Relaxed crystal structures

Re2C (P63/mmc), relaxed in r2SCAN+rVV10:
{"group": "P6_3/mmc", "cell": {"a": 2.829, "c": 10.009}, "sites": [["C", "2b", 0, 0, 0.25], ["Re", "4f", "1/3", "2/3", 0.111]]}

Re2Os (P63/mmc), relaxed in r2SCAN+rVV10:
{"group": "P6_3/mmc", "cell": {"a": 2.741, "c": 13.252}, "sites": [["Os", "2b", 0, 0, 0.25], ["Re", "4f", "1/3", "2/3", 0.0855]]}

MoTe2 (P63/mmc), relaxed in r2SCAN+rVV10:
{"group": "P6_3/mmc", "cell": {"a": 3.547, "c": 14.495}, "sites": [["Mo", "2b", 0, 0, 0.25], ["Te", "4f", "1/3", "2/3", 0.1264]]}

ReIr2 (P63/mmc), relaxed in r2SCAN+rVV10:
{"group": "P6_3/mmc", "cell": {"a": 2.731, "c": 13.249}, "sites": [["Re", "2b", 0, 0, 0.25], ["Ir", "4f", "1/3", "2/3", 0.0891]]}

RuIr2 (P63/mmc), relaxed in r2SCAN+rVV10:
{"group": "P6_3/mmc", "cell": {"a": 2.701, "c": 13.16}, "sites": [["Ru", "2b", 0, 0, 0.25], ["Ir", "4f", "1/3", "2/3", 0.0861]]}
